Relaxed surfaces of TiCuGe (I4/mmm)

Miller indices refer to the conventional cell with roughly a = 3.6 Å, c = 13.1 Å. A slab's termination, or an adsorbate's site, needn't be the most stable one. Unless it was free, the lattice is the bulk crystal's, which may come from another functional.

A (112) slab with F added as an adsorbate (16 Cu, 1 F, 16 Ge and 16 Ti atoms), relaxed in RPBE with the first 24 atoms held:
49
Lattice="5.2227 7.1729 0 -5.2227 7.1729 0 0 0 23.1264" pbc="T T F"
Ge 0 0.72 5.98
Ge 0 7.893 5.98
Ti -2.611 8.323 6.548
Ti 2.611 8.323 6.548
Cu -3.966 5.798 6.714
Cu -1.257 5.798 6.714
Cu 1.257 5.798 6.714
Cu 3.966 5.798 6.714
Ge -2.611 3.698 6.906
Ge 2.611 3.698 6.906
Ti 0 3.039 7.152
Ti 0 10.212 7.152
Ge -2.611 6.901 8.645
Ge 2.611 6.901 8.645
Ti 0 0.246 8.681
Ti 0 7.419 8.681
Cu -1.315 4.755 9.069
Cu 1.315 4.755 9.069
Cu -1.315 11.928 9.069
Cu 1.315 11.928 9.069
Ti -2.611 9.415 9.403
Ti 2.611 9.415 9.403
Ge 0 2.656 9.709
Ge 0 9.829 9.709
Ge -0.001 5.986 10.921
Ge 0.001 13.159 10.921
Ti -2.611 6.392 11.211
Ti 2.611 6.396 11.202
Cu -1.326 3.861 11.546
Cu 1.326 11.034 11.546
Cu 1.315 3.897 11.553
Cu -1.315 11.07 11.553
Ti -0.001 1.227 11.939
Ti 0.001 8.4 11.939
Ge -2.611 8.92 11.97
Ge 2.611 8.86 12.069
Ti -0.019 5.595 13.471
Ti 0.019 12.768 13.471
Ge -2.611 4.922 13.707
Ge 2.611 4.99 13.69
Cu -1.24 2.835 13.911
Cu 1.274 2.872 13.912
Cu -1.274 10.045 13.912
Cu 1.24 10.008 13.911
Ti -2.611 7.482 14.046
Ti 2.611 7.508 14.467
Ge 0.091 0.75 14.597
Ge -0.091 7.923 14.597
F 2.611 7.583 16.27

A (112) slab (16 Cu, 16 Ge and 16 Ti atoms), relaxed in RPBE with the first 24 atoms held:
48
Lattice="5.2227 7.1729 0 -5.2227 7.1729 0 0 0 23.1264" pbc="T T F"
Ge 0 0.72 5.98
Ge 0 7.893 5.98
Ti -2.611 8.323 6.548
Ti 2.611 8.323 6.548
Cu -3.966 5.798 6.714
Cu -1.257 5.798 6.714
Cu 1.257 5.798 6.714
Cu 3.966 5.798 6.714
Ge -2.611 3.698 6.906
Ge 2.611 3.698 6.906
Ti 0 3.039 7.152
Ti 0 10.212 7.152
Ge -2.611 6.901 8.645
Ge 2.611 6.901 8.645
Ti 0 0.246 8.681
Ti 0 7.419 8.681
Cu -1.315 4.755 9.069
Cu 1.315 4.755 9.069
Cu -1.315 11.928 9.069
Cu 1.315 11.928 9.069
Ti -2.611 9.415 9.403
Ti 2.611 9.415 9.403
Ge 0 2.656 9.709
Ge 0 9.829 9.709
Ge 0 5.986 10.917
Ge 0 13.159 10.917
Ti -2.611 6.404 11.224
Ti 2.611 6.406 11.222
Cu -1.315 3.89 11.558
Cu 1.315 3.89 11.559
Cu -1.315 11.063 11.559
Cu 1.315 11.062 11.558
Ti 0 1.222 11.946
Ti 0 8.395 11.946
Ge -2.611 8.918 11.981
Ge 2.611 8.92 11.982
Ti 0.001 5.609 13.474
Ti -0.001 12.782 13.474
Ge -2.611 4.947 13.725
Ge 2.611 4.947 13.722
Cu -1.256 2.849 13.914
Cu 1.258 2.848 13.912
Cu -1.258 10.021 13.912
Cu 1.256 10.022 13.914
Ti -2.611 7.496 14.077
Ti 2.611 7.497 14.078
Ge 0 0.757 14.647
Ge 0 7.93 14.647
